Relaxed surfaces of Ho2MgSi2 (P4/mbm)

Miller indices refer to the conventional cell with roughly a = 7.1 Å, c = 4.2 Å. A slab's termination, or an adsorbate's site, needn't be the most stable one. Unless it was free, the lattice is the bulk crystal's, which may come from another functional.

A (001) slab (12 Ho, 6 Mg and 12 Si atoms), relaxed in RPBE with the first 14 atoms held:
30
Lattice="7.2042 0 0 0 7.2042 0 0 0 25.8992" pbc="T T F"
Ho 2.323 1.28 6.525
Ho 5.925 2.323 6.525
Ho 1.28 4.882 6.525
Ho 4.882 5.925 6.525
Si 4.452 0.849 8.534
Si 0.849 2.753 8.534
Si 6.355 4.452 8.534
Si 2.753 6.355 8.534
Mg 0 0 8.567
Mg 3.602 3.602 8.567
Ho 2.317 1.285 10.644
Ho 5.919 2.317 10.644
Ho 1.285 4.887 10.644
Ho 4.887 5.919 10.644
Mg 0 0 12.751
Si 4.447 0.845 12.751
Si 0.845 2.757 12.751
Mg 3.602 3.602 12.751
Si 6.359 4.447 12.751
Si 2.757 6.359 12.751
Ho 2.286 1.316 14.849
Ho 5.888 2.286 14.849
Ho 1.316 4.918 14.849
Ho 4.918 5.888 14.849
Mg 0 0 16.877
Si 4.408 0.806 16.886
Si 0.806 2.796 16.886
Mg 3.602 3.602 16.877
Si 6.398 4.408 16.886
Si 2.796 6.398 16.886

A (001) slab with CH3 added as an adsorbate (1 C, 3 H, 12 Ho, 6 Mg and 12 Si atoms), relaxed in RPBE with the first 16 atoms held:
34
Lattice="7.2042 0 0 0 7.2042 0 0 0 25.8992" pbc="T T F"
Mg 0 0 6.522
Si 4.408 0.806 6.513
Si 0.806 2.796 6.513
Mg 3.602 3.602 6.522
Si 6.398 4.408 6.513
Si 2.796 6.398 6.513
Ho 2.289 1.313 8.548
Ho 5.891 2.289 8.548
Ho 1.313 4.916 8.548
Ho 4.916 5.891 8.548
Mg 0 0 10.644
Si 4.453 0.851 10.644
Si 0.851 2.751 10.644
Mg 3.602 3.602 10.644
Si 6.353 4.453 10.644
Si 2.751 6.353 10.644
Ho 2.315 1.287 12.746
Ho 5.916 2.314 12.748
Ho 1.286 4.889 12.75
Ho 4.889 5.917 12.747
Si 4.452 0.852 14.837
Mg 3.601 3.603 14.823
Si 2.749 6.352 14.838
Mg 0.001 7.203 14.823
Si 0.858 2.744 14.863
Si 6.346 4.46 14.867
Ho 2.358 1.246 16.819
Ho 4.844 5.963 16.818
Ho 5.961 2.353 16.877
Ho 1.244 4.842 16.891
C 0.082 3.61 18.778
H 1.121 3.427 19.147
H 7.035 4.621 19.179
H 6.678 2.931 19.409

A (001) slab with CH3 added as an adsorbate (1 C, 3 H, 12 Ho, 6 Mg and 12 Si atoms), relaxed in RPBE with the first 16 atoms held:
34
Lattice="7.2042 0 0 0 7.2042 0 0 0 25.8992" pbc="T T F"
Mg 0 0 6.522
Si 4.408 0.806 6.513
Si 0.806 2.796 6.513
Mg 3.602 3.602 6.522
Si 6.398 4.408 6.513
Si 2.796 6.398 6.513
Ho 2.289 1.313 8.548
Ho 5.891 2.289 8.548
Ho 1.313 4.916 8.548
Ho 4.916 5.891 8.548
Mg 0 0 10.644
Si 4.453 0.851 10.644
Si 0.851 2.751 10.644
Mg 3.602 3.602 10.644
Si 6.353 4.453 10.644
Si 2.751 6.353 10.644
Ho 2.31 1.288 12.749
Ho 5.922 2.32 12.738
Ho 4.89 5.911 12.749
Ho 1.288 4.89 12.763
Mg 0.011 0.006 14.834
Si 4.463 0.861 14.82
Mg 3.609 3.613 14.834
Si 0.842 2.743 14.864
Si 6.345 4.444 14.865
Si 2.755 6.357 14.875
Ho 1.25 4.851 16.841
Ho 2.407 1.295 16.875
Ho 5.88 2.277 16.872
Ho 4.898 6.009 16.876
C 4.322 0.722 18.715
H 3.376 0.99 19.239
H 5.034 1.443 19.177
H 4.601 6.983 19.239

A (001) slab with CH3 added as an adsorbate (1 C, 3 H, 12 Ho, 6 Mg and 12 Si atoms), relaxed in RPBE with the first 14 atoms held:
34
Lattice="7.2042 0 0 0 7.2042 0 0 0 25.8992" pbc="T T F"
Ho 2.323 1.28 6.525
Ho 5.925 2.323 6.525
Ho 1.28 4.882 6.525
Ho 4.882 5.925 6.525
Si 4.452 0.849 8.534
Si 0.849 2.753 8.534
Si 6.355 4.452 8.534
Si 2.753 6.355 8.534
Mg 0 0 8.567
Mg 3.602 3.602 8.567
Ho 2.317 1.285 10.644
Ho 5.919 2.317 10.644
Ho 1.285 4.887 10.644
Ho 4.887 5.919 10.644
Si 0.843 2.759 12.72
Mg 7.199 0.004 12.758
Si 4.456 0.843 12.757
Mg 3.598 3.607 12.758
Si 6.356 4.451 12.775
Si 2.76 6.35 12.757
Ho 2.276 1.326 14.819
Ho 5.899 2.324 14.902
Ho 1.279 4.907 14.901
Ho 4.921 5.886 14.857
Mg 0.026 0.05 16.846
Mg 3.552 3.577 16.847
Si 4.415 0.799 16.877
Si 0.856 2.747 16.854
Si 2.803 6.392 16.877
Si 6.388 4.419 17.061
C 6.122 4.693 18.975
H 5.357 5.458 19.17
H 7.065 5.003 19.447
H 5.813 3.751 19.452
